Relaxed structures: amorphous Zr60La18Nb13Ta9 oxide

A learned potential made each cell by melting and quenching, and DFT then relaxed it at 0 K.

A cell of the glass, with its volume free (La6Nb5O69Ta3Zr20), relaxed in r2SCAN+rVV10:
103
Lattice="11.1419 0 0 0 11.1419 0 0 0 11.1419" pbc="T T T"
O 9.306 6.169 0.108
O 3.354 2.989 0.316
O 7.009 10.408 0.588
O 6.065 1.73 0.801
O 5.16 4.909 0.777
O 4.82 7.706 0.941
O 7.914 3.879 1.068
Ta 10.984 6.089 1.127
O 4.139 10.44 1.067
O 10.197 10.393 1.184
O 1.826 8.894 1.365
La 8.265 8.584 1.481
O 9.568 2.16 1.723
Zr 4.798 3.028 1.834
O 1.572 5.488 1.816
O 1.127 2.484 1.893
O 7.308 6.447 1.891
Nb 3.557 8.871 1.958
Zr 5.987 11.127 2.193
O 10.379 7.47 2.304
O 10.361 4.659 2.541
Zr 5.496 6.126 2.534
Zr 9.782 0.441 2.808
Ta 1.264 3.994 2.942
O 4.717 1.368 3.005
Zr 8.645 3.712 2.99
O 6.263 9.304 2.981
O 7.704 0.561 3.129
O 3.732 7.139 3.058
O 5.972 4.108 3.161
O 3.145 3.645 3.311
O 9.379 9.626 3.553
O 3.508 9.604 3.767
O 0.366 0.348 3.936
La 2.79 0.877 4.179
O 9.48 2.365 4.291
Zr 10.46 7.992 4.318
O 0.641 6.523 4.572
O 5.777 6.468 4.577
O 0.607 3.858 4.745
O 8.783 4.731 4.832
Zr 4.135 7.801 4.949
La 7.494 10.114 5.021
O 8.707 7.527 5.105
La 4.74 4.126 5.427
O 0.534 9.238 5.51
O 3.317 6.136 5.705
O 9.276 0.19 5.822
O 4.054 1.842 5.767
Nb 9.825 3.537 5.82
Nb 0.019 0.051 5.856
O 5.825 8.579 5.857
Zr 1.435 5.539 6.094
O 1.683 0.903 6.272
Zr 7.231 7.059 6.382
O 6.281 2.804 6.561
O 2.48 3.828 6.649
O 10.732 1.918 6.745
O 3.338 8.672 6.69
O 6.101 11.102 6.804
O 6.576 5.247 6.899
O 8.615 3.293 7.231
O 11.078 4.446 7.179
O 8.132 9.057 7.18
Zr 4.926 1.476 7.516
O 0.906 7.028 7.518
Zr 1.472 8.937 7.471
Zr 5.132 9.526 7.617
Zr 1.348 2.613 7.698
O 11.106 10.434 7.656
O 3.636 10.905 7.846
La 9.078 0.85 8.139
Nb 6.839 3.84 8.157
O 8.637 6.769 8.191
O 6.128 7.742 8.24
O 4.757 3.442 8.383
O 6.879 1.924 8.804
Ta 8.101 8.476 8.989
O 2.348 1.525 9.115
La 10.612 5.784 9.09
O 7.047 10.225 9.18
O 1.912 3.943 9.402
O 1.675 9.397 9.437
O 10.845 2.182 9.569
O 8.348 4.17 9.636
O 6.005 5.212 9.559
O 4.376 9.191 9.599
O 4.891 0.829 9.747
O 3.478 6.272 9.727
Zr 3.124 10.899 9.919
Zr 3.894 4.381 9.963
O 9.642 8.991 9.961
Zr 5.04 7.405 10.054
Nb 6.666 0.612 10.39
O 8.534 1.159 10.449
O 7.162 7.595 10.567
Zr 1.387 2.436 10.847
O 0.487 7.236 10.909
Zr 9.381 2.916 10.99
O 1.469 0.241 11.133
O 11.031 4.244 11.138
Zr 7.383 5.46 11.094
Zr 0.403 9.497 11.113

A cell of the glass, with its volume free (La7Nb4O68Ta3Zr20), relaxed in r2SCAN+rVV10:
102
Lattice="11.1558 0 0 0 11.1558 0 0 0 11.1558" pbc="T T T"
O 10.727 1.549 0.017
O 4.618 4.346 0.349
Zr 8.643 9.476 0.336
O 7.289 2.761 0.473
Nb 5.259 8.687 0.49
O 1.542 3.768 0.752
O 7.406 5.357 0.829
O 9.877 4.096 0.985
O 4.556 10.385 1.042
Nb 3.312 2.749 1.105
O 9.169 7.677 1.123
O 8.401 0.405 1.176
O 0.489 6.633 1.198
Zr 6.263 0.451 1.448
O 5.513 7.214 1.607
O 6.887 9.541 1.58
O 1.504 9.742 1.728
O 2.054 1.4 1.821
Zr 11.079 2.583 1.759
O 4.833 1.879 1.889
Zr 11.077 8.42 2.147
Zr 8.076 4.014 2.277
Zr 1.679 5.401 2.257
O 9.577 9.803 2.255
O 3.408 4.109 2.645
O 9.164 2.396 2.714
O 3.087 6.802 2.662
Zr 4.834 5.736 3.02
O 6.174 4.112 3.11
La 7.794 7.826 3.158
Zr 9.051 0.401 3.282
O 11.126 1.1 3.333
O 6.925 0.677 3.405
O 0.53 3.888 3.369
Zr 1.71 10.917 3.38
O 8.717 5.349 3.545
O 10.041 7.472 3.744
O 3.654 0.387 3.963
O 1.021 6.314 3.987
O 0.387 9.405 4.03
O 2.994 9.258 4.075
La 4.941 2.386 4.275
O 6.023 6.773 4.281
Zr 10.412 5.376 4.59
Zr 2.56 7.415 4.807
O 5.997 9.53 4.834
O 8.854 10.03 4.752
O 3.747 5.7 4.911
Zr 0.779 2.553 5.15
O 1.296 0.53 5.33
O 2.789 2.823 5.327
Nb 4.207 10.231 5.28
O 8.58 1.261 5.399
O 10.06 3.505 5.434
Zr 10.243 8.574 5.474
O 8.177 7.786 5.618
Zr 7.256 10.935 5.846
O 5.339 0.632 5.935
O 1.07 4.576 6.137
Zr 6.289 7.694 6.07
O 4.175 8.288 6.091
O 10.235 6.526 6.248
O 1.193 8.021 6.257
Zr 3.154 4.496 6.541
O 5.096 3.581 6.638
O 3.099 10.526 6.836
Zr 9.159 2.429 6.917
O 7.914 4.06 6.864
O 0.019 1.836 7.075
O 6.85 9.394 7.342
O 10.479 9.866 7.341
Zr 1.097 11.104 7.259
O 5.709 6.227 7.373
Zr 0.583 6.098 7.52
O 2.638 6.227 7.552
O 7.345 0.757 7.747
Ta 6.41 4.526 7.775
La 4.209 1.649 8.202
O 2.809 3.513 8.256
La 3.196 8.377 8.251
O 1.923 0.989 8.735
O 10.945 4.886 8.884
O 1.418 9.745 8.937
O 4.86 10.547 8.927
O 9.303 2.536 8.981
Ta 6.725 10.483 8.973
O 0.363 7.427 9.09
O 5.834 3.242 9.16
Nb 10.613 9.057 9.194
La 0.822 2.932 9.423
O 7.213 5.275 9.431
O 9.071 8.122 9.655
O 8.792 10.7 9.7
O 6.663 8.928 10.3
O 6.619 0.604 10.5
Zr 8.729 1.459 10.53
O 3.427 1.88 10.632
O 3.748 8.434 10.587
La 9.677 5.963 10.713
Ta 6.344 4.224 10.846
O 10.815 9.598 11.002
La 2.308 10.741 10.97

A cell of the glass, with its volume free (La5Nb4O65Ta3Zr20), relaxed in r2SCAN+rVV10:
97
Lattice="10.7951 0 0 0 10.7951 0 0 0 10.7951" pbc="T T T"
Zr 1.402 8.395 0.034
Zr 9.46 2.393 0.183
O 8.251 5.95 0.212
O 0.454 4.441 0.282
O 10.569 6.977 0.603
O 3.08 5.11 0.832
O 5.699 6.62 0.827
O 8.01 3.48 1.081
Nb 6.62 4.684 1.143
O 9.903 0.429 1.193
O 5.504 9.565 1.182
O 1.832 9.909 1.383
Nb 5.592 0.529 1.528
O 8.06 8.664 1.534
O 1.945 7.368 1.716
Zr 1.049 0.991 1.762
O 2.518 2.394 1.822
Zr 1.315 5.471 1.831
O 5.388 3.481 1.866
Zr 8.962 6.917 1.921
O 10.55 2.636 2.326
O 7.3 0.677 2.474
Zr 9.139 10.138 2.601
O 7.25 5.719 2.673
O 4.302 0.755 2.857
La 5.828 7.909 2.921
O 10.216 5.604 3.046
O 10.284 8.341 3.002
Zr 3.855 3.053 3.289
Zr 1.779 8.808 3.266
O 2.211 4.634 3.442
O 0.434 10.696 3.374
O 3.622 7.785 3.555
Zr 9.934 3.724 3.88
O 8.038 3.237 4.012
O 4.642 4.774 4.07
O 1.338 7.086 4.352
O 8.078 7.553 4.369
O 6.032 9.728 4.445
O 8.834 10.781 4.532
O 5.471 2.04 4.573
Zr 7.354 1.443 4.717
Zr 3.226 6.124 4.713
O 2.638 10.101 4.675
Zr 10.151 6.993 4.892
O 2.844 2.187 4.959
Zr 4.444 0.099 5.077
La 6.808 5.078 5.152
O 5.217 6.877 5.367
La 0.619 0.666 5.531
O 10.67 2.87 5.506
O 9.358 5.129 5.576
O 9.873 8.786 5.847
Zr 7.822 9.223 5.794
O 2.349 4.648 6.263
O 6.899 0.186 6.388
O 8.209 2.256 6.501
Ta 3.233 2.914 6.735
O 4.952 4.164 6.733
O 0.372 6.916 6.697
O 3.091 7.055 6.738
O 4.273 1.228 6.784
Ta 4.925 7.807 7.034
O 6.852 7.985 7.049
O 4.452 9.586 6.983
Zr 9.531 3.603 7.199
O 1.032 10.086 7.342
O 7.474 4.573 7.538
O 1.763 2.131 7.605
Ta 1.755 5.917 7.696
Zr 10.467 8.502 7.864
O 8.74 9.671 7.856
O 10.158 1.426 7.965
Zr 8.059 0.771 8.136
O 0.303 4.72 8.111
Nb 5.938 3.844 8.337
O 6.414 2.069 8.455
O 4.077 2.812 8.593
Zr 4.775 0.613 8.73
O 5.249 7.016 8.74
Nb 0.963 0.528 8.828
O 9.157 7.191 8.779
O 3.007 5.266 8.973
O 0.978 7.133 9.1
O 6.359 10.257 9.05
O 2.77 0.372 9.294
O 9.218 3.699 9.349
La 7.242 8.219 9.672
O 0.203 9.718 9.683
Zr 10.005 5.629 9.838
O 8.32 1.128 10.086
O 5.674 4.579 10.085
O 3.226 8.114 10.204
La 2.684 3.17 10.382
Zr 4.125 6.384 10.41
O 0.723 1.679 10.498
O 4.921 1.318 10.745

A cell of the glass, with its volume free (La6Nb5O69Ta3Zr20), relaxed in r2SCAN+rVV10:
103
Lattice="11.0192 0 0 0 11.0192 0 0 0 11.0192" pbc="T T T"
Zr 10.84 1.342 0.071
O 1.724 7.657 0.224
Zr 6.547 1.824 0.268
O 10.282 3.333 0.3
O 7.494 8.153 0.417
O 0.096 5.578 0.479
O 3.788 9.408 0.505
Zr 8.822 9.908 0.567
O 6.952 10.872 0.849
Zr 3.431 2.658 0.924
O 10.415 8.441 0.86
O 5.274 3.675 1.076
O 1.552 1.584 1.341
O 7.826 3.051 1.262
O 7.773 5.574 1.332
O 4.174 6.605 1.279
La 1.587 9.763 1.435
O 10.346 10.994 1.491
Zr 7.506 7.464 2.318
Nb 6.695 4.238 2.453
O 8.414 9.335 2.513
O 5.975 1.516 2.594
O 5.853 8.683 2.644
O 3.431 2.267 2.863
La 10.45 4.903 2.862
Zr 6.672 10.611 2.951
O 10.484 2.556 3.173
O 6.161 6.078 3.222
Zr 4.334 7.434 3.189
O 2.82 8.668 3.31
Zr 1.39 1.81 3.443
O 8.248 4.008 3.558
O 1.178 10.807 3.63
O 1.547 3.95 3.651
O 9.017 6.774 3.666
O 8.293 0.496 3.814
O 5.54 3.859 3.951
La 9.987 10.064 4.212
Zr 4.883 1.915 4.34
O 3.482 5.796 4.292
Zr 8.912 2.296 4.505
O 5.276 10.778 4.51
O 7.654 8.741 4.829
O 2.829 1.41 5.042
O 0.472 5.824 5.081
Nb 2.12 4.842 5.22
O 5.049 7.616 5.205
La 2.983 10.051 5.222
O 6.9 2.158 5.277
O 10.468 1.16 5.449
Zr 5.382 5.457 5.436
Nb 8.589 7.201 5.559
O 7.417 5.59 5.727
O 10.222 8.25 5.791
O 3.795 3.756 5.858
O 9.542 3.534 6.081
Zr 6.343 9.266 6.397
O 1.338 3.242 6.558
O 4.779 1.354 6.659
O 7.412 11.003 6.665
O 2.287 6.09 6.797
O 1.772 8.634 6.771
Ta 2.976 2.24 7.018
O 9.532 6.172 7.039
Zr 0.416 6.953 6.991
O 4.462 9.362 7.122
Ta 6.591 1.822 7.151
O 7.526 7.804 7.158
Zr 10.58 2.114 7.258
O 6.345 3.716 7.313
O 4.945 6.058 7.31
O 2.173 0.529 7.51
Zr 8.313 4.561 7.463
O 8.524 2.02 7.738
Zr 3.548 7.519 7.68
O 10.378 0.064 7.918
Zr 1.117 9.995 8.458
O 3.619 2.9 8.593
O 6.719 9.577 8.584
Zr 8.382 10.929 8.587
O 0.149 8.17 8.767
O 0.665 5.709 8.914
O 6.476 1.049 9.023
O 9.624 4.143 8.959
O 7.265 5.663 9.024
O 2.854 8.95 9.131
O 0.531 2.421 9.236
La 5.031 4.713 9.234
O 3.267 6.357 9.367
Zr 7.393 7.726 9.417
La 4.72 10.407 9.503
O 8.95 9.253 9.627
O 5.302 7.781 9.731
O 6.976 3.369 9.97
Nb 0.615 4.235 10.037
O 9.164 6.574 10.193
O 0.972 10.787 10.288
O 8.93 0.783 10.419
Nb 10.873 7.266 10.495
Zr 8.476 4.464 10.668
O 2.305 3.963 10.848
Ta 3.608 7.62 10.838
O 4.517 1.334 10.988

A cell of the glass, with its volume free (La7Nb4O68Ta3Zr20), relaxed in r2SCAN+rVV10:
102
Lattice="11.1355 0 0 0 11.1355 0 0 0 11.1355" pbc="T T T"
O 8.262 6.385 0.03
O 5.495 7.958 0
O 11.133 4.507 0.361
O 2.372 0.433 0.524
La 9.589 8.777 0.467
O 8.045 10.981 0.604
Nb 9.311 4.977 0.761
O 5.177 1.122 0.973
Zr 6.559 6.911 1.116
O 0.744 9.086 1.276
O 5.401 5.251 1.449
O 11.005 2.021 1.486
Zr 1.303 7.198 1.611
O 2.46 5.355 1.659
Zr 1.528 3.402 1.848
O 10.375 6.637 1.831
Zr 0.749 11.104 1.787
O 7.821 8.319 1.988
O 3.571 2.867 2.15
O 3.238 7.876 2.216
O 8.595 4.823 2.511
Zr 7.811 0.076 2.586
O 9.864 10.65 2.594
O 3.6 10.673 2.687
Ta 4.39 1.278 2.812
O 8.601 1.895 3.006
Zr 4.05 5.737 2.955
O 0.099 4.201 3.11
O 5.61 7.286 3.091
O 1.354 1.672 3.267
O 6.201 1.302 3.408
O 6 9.756 3.367
Ta 4.266 8.88 3.473
Zr 10.446 2.344 3.63
O 0.952 6.829 3.718
Zr 10.067 5.858 3.818
O 0.97 10.092 3.81
O 5.134 4.341 4.026
Zr 7.484 8.15 4.031
La 7.322 3.542 4.214
O 9.598 7.946 4.204
O 2.663 4.808 4.266
Zr 10.273 9.816 4.504
O 8.151 10.219 4.478
O 3.967 1.775 4.616
O 7.924 6.096 4.72
O 3.569 7.462 4.77
O 9.575 3.716 4.99
O 3.897 9.983 5.07
La 1.974 0.496 5.238
O 10.485 0.904 5.176
Nb 1.722 6.327 5.404
Zr 3.899 3.765 5.559
O 6.429 8.138 5.74
O 11.114 5.594 5.752
La 6.056 10.935 5.851
O 7.48 1.87 6.214
O 2.161 2.615 6.374
O 1.486 7.835 6.426
O 5.554 4.793 6.56
Zr 7.032 6.395 6.65
O 10.102 9.922 6.611
O 2.998 5.437 6.66
Zr 3.316 8.815 6.687
Zr 9.219 0.833 6.902
O 4.666 2.341 7.148
Zr 10.03 4.367 7.089
O 8.768 7.307 7.292
O 2.23 10.378 7.263
O 8.042 4.591 7.355
O 4.98 9.747 7.529
O 7.727 10.523 7.455
O 10.049 2.49 7.663
Zr 6.526 3.135 7.817
Nb 9.088 8.966 8.033
Nb 2.777 2.212 8.132
Zr 4.272 5.682 8.342
O 5.991 6.921 8.328
O 3.578 7.658 8.346
O 2.783 3.932 8.656
O 0.046 4.785 8.665
O 9.563 0.19 8.893
O 1.343 1.303 8.863
O 7.227 1.845 9.114
O 5.601 4.264 9.19
O 10.447 8.62 9.231
Zr 5.218 8.679 9.26
O 7.84 9.034 9.537
La 1.195 9.991 9.465
O 4.013 1.536 9.594
Zr 7.639 0.021 9.77
Zr 1.446 5.135 10.099
O 3.444 9.627 10.127
O 5.735 10.567 10.057
O 3.491 5.66 10.171
La 10.592 2.109 10.251
Ta 4.071 0.165 10.831
O 1.05 6.96 10.769
O 2.043 3.299 11.018
O 8.72 3.499 11.04
La 4.453 3.664 11.094
O 10.926 10.996 11.093

A cell of the glass, with its volume free (La5Nb4O65Ta3Zr20), relaxed in r2SCAN+rVV10:
97
Lattice="10.8215 0 0 0 10.8215 0 0 0 10.8215" pbc="T T T"
O 0.173 4.431 0.036
O 5.861 10.28 0.145
Zr 6.962 6.522 0.169
O 2.002 2.737 0.501
O 9.58 9.764 0.535
O 5.892 2.292 0.621
O 8.814 5.917 0.645
O 4.127 4.228 0.685
Zr 2.108 4.871 0.749
O 3.702 0.228 1.032
O 0.76 6.636 1.275
O 7.323 8.598 1.418
O 1.113 0.074 1.501
Ta 5.571 0.68 1.699
O 3.778 8.272 1.721
O 6.059 5.961 1.9
O 7.495 0.829 2.084
Zr 2.497 1.621 2.077
Zr 5.476 3.994 2.23
O 7.523 3.673 2.398
O 2.953 5.799 2.385
Zr 2.041 7.587 2.514
La 9.747 5.406 2.622
O 4.459 1.921 2.741
O 10.046 3.179 3.051
O 5.807 10.173 3.138
O 1.932 3.555 3.246
O 9.865 8.632 3.206
Zr 8.027 9.701 3.162
Zr 0.294 10.378 3.302
O 9.43 0.534 3.435
La 5.372 7.556 3.399
Zr 8.244 2.227 3.663
O 1.519 1.087 3.801
O 4.425 4.402 3.888
O 0.931 6.37 3.951
O 1.53 8.887 4.016
Nb 2.544 5.101 4.31
O 7.498 8.008 4.295
O 3.323 7.143 4.471
O 3.687 10.287 4.548
O 6.436 2.235 4.597
Zr 0.45 2.608 4.686
O 6.305 5.863 4.956
O 7.512 10.553 5.013
Zr 5.345 0.401 5.134
Zr 10.627 7.906 5.119
O 9.439 6.149 5.173
O 10.524 10.029 5.361
O 9.33 2.881 5.466
O 0.875 4.328 5.548
Zr 3.03 8.848 5.741
Ta 7.671 6.714 5.894
O 3.265 4.979 6.034
O 4.14 1.877 6.096
La 5.543 3.933 6.131
O 5.124 9.128 6.271
O 0.901 1.58 6.49
O 8.786 8.37 6.522
O 1.094 8.278 6.583
Zr 9.853 4.377 6.861
O 7.97 5.038 6.906
Ta 7.926 10.115 6.855
O 6.348 0.576 7.001
O 2.488 10.418 7.022
Zr 0.44 10.353 7.193
O 9.259 0.323 7.449
O 6.539 7.102 7.431
Zr 2.766 1.58 7.493
O 3.517 7.386 7.552
Zr 2.448 5.45 7.904
O 0.332 5.73 7.885
Nb 5.145 8.186 8.074
O 4.418 4.691 8.237
O 2.002 3.415 8.304
O 6.985 9.538 8.52
O 9.738 3.36 8.598
O 6.556 2.609 8.817
O 4.395 9.858 8.847
Zr 5.943 0.645 8.982
O 10.654 9.386 8.989
O 1.287 0.781 9.072
O 4.142 1.737 9.076
Zr 0.561 2.812 9.679
Zr 4.974 3.568 9.728
O 8.256 7.833 9.842
O 2.327 5.911 9.889
La 10.566 6.874 9.95
O 7.823 0.562 9.972
O 5.285 7.691 10.001
O 6.612 4.733 10.291
Nb 0.388 10.513 10.447
La 8.191 2.828 10.596
O 1.845 9.117 10.644
Nb 7.854 9.524 10.578
O 10.28 1.435 10.682
Zr 3.837 9.261 10.789
